Crystal record: SrZnAl2O5 (C2)

This crystal was built from SrZnB2O5 (C2; itself a constructed crystal) by replacing B by Al.

The geometry is from r2SCAN (our DFT code, 500 eV cutoff) under symmetry constraints. Single-point runs followed with G0W0@r2SCAN (VASP). Values from PBEsol (our DFT code) follow a separate relaxation.

Computing times, on virtual CPUs of a shared Intel Xeon server
Method | k-points | One run
r2SCAN (our DFT code) | 5×5×7 | 2 min on 1 CPU
PBEsol (our DFT code) | 5×5×7 | 66 s on 1 CPU
r2SCAN+D4 (our DFT code) | 5×5×7 | 56 s on 1 CPU
MVS (VASP) | 5×5×7 | not given
HSE06 (our DFT code) | 3×3×4 | 45 s on 1 CPU
DD-PBE0 (our DFT code) | 3×3×4 | 70 s on 1 CPU
G0W0@r2SCAN (VASP) | 3×3×5 | not given
evGW@r2SCAN (VASP) | 2×2×4 | not given
RPA@r2SCAN (VASP) | n/a | not given
G0W0+BSE (VASP) | 5×5×7 | not given
One run is the wall time to compute the 9-atom cell from scratch, at fixed geometry with those k-points, plus any analysis of its bands, orbitals and charges, which differs between methods. One run of DD-PBE0 (our DFT code) leaves out the run for its permittivity. The time of a method with +BSE in its name includes its semilocal bands and screening, but not the run whose gap it borrows. The RPA's time for a cell covers about twenty starts of its program, on the primitive cell and several k-meshes, which count as one run.

The cell's proportions changed by 40% as it relaxed. The G0W0@r2SCAN k-mesh misses a band edge, which was reached by a step of 0.10 eV along the r2SCAN bands.

Property | r2SCAN | G0W0@r2SCAN | PBEsol
Band gap (eV) | 3.33 | 5.05 | 2.67
Formation energy (eV/atom) | −2.739 | n/a | −2.537
Volume per atom (Å³) | 12.14 | n/a | 12.08
Mean static permittivity | n/a | n/a | 14.4
Bulk modulus (GPa) | n/a | n/a | 105

In r2SCAN the gap is indirect; the valence edge is mainly O p; the conduction edge is mainly O s, Zn s and Sr s. evGW@r2SCAN tends to overestimate gaps. The self-consistent evGW@r2SCAN in the program VASP gives a band gap of 5.81 eV. Excitons were added by the Bethe-Salpeter equation (G0W0+BSE, in VASP), on r2SCAN bands moved rigidly to the gap of G0W0@r2SCAN. The equation's k-mesh and limited bands can put its refractive index 5% off, or 10% near the absorption edge. Too narrow a borrowed gap puts the excitons too low by as much, and an index too high. In G0W0+BSE, the mean refractive index at 589 nm is 1.84. The cohesive energies that follow leave out zero-point motion and spin-orbit coupling. Auxiliary-field quantum Monte Carlo (AFQMC, in our DFT code with VASP) gives a cohesive energy of 5.44 ± 0.08 eV/atom at the r2SCAN geometry, while PBEsol gives 5.64, r2SCAN gives 5.47, Hartree-Fock gives 3.69 and the RPA on Hartree-Fock's orbitals gives 5.11.

At 0 K, r2SCAN finds no imaginary vibration at the zone centre. The RPA's numerical error is about 5 meV per atom in a crystal with a clear gap and 15 in one without, or at times three times that, so it doesn't resolve smaller differences. In RPA@r2SCAN (VASP), at the r2SCAN geometry, this crystal's formation energy from the elements is −2.817 eV/atom.

data_SrZnAl2O5
_symmetry_space_group_name_H-M 'C2'
_symmetry_Int_Tables_number 5
_cell_length_a 7.085
_cell_length_b 10.053
_cell_length_c 3.137
_cell_angle_alpha 90
_cell_angle_beta 102.08
_cell_angle_gamma 90
loop_
_atom_site_label
_atom_site_fract_x
_atom_site_fract_y
_atom_site_fract_z
Al1 0.2678 0.223 0.4166
O1 0 0.7886 0.5
O2 0.3292 0.7871 0.1367
O3 0.2716 0.0517 0.5213
Zn1 0 0.4457 0.5
Sr1 0 0.9706 0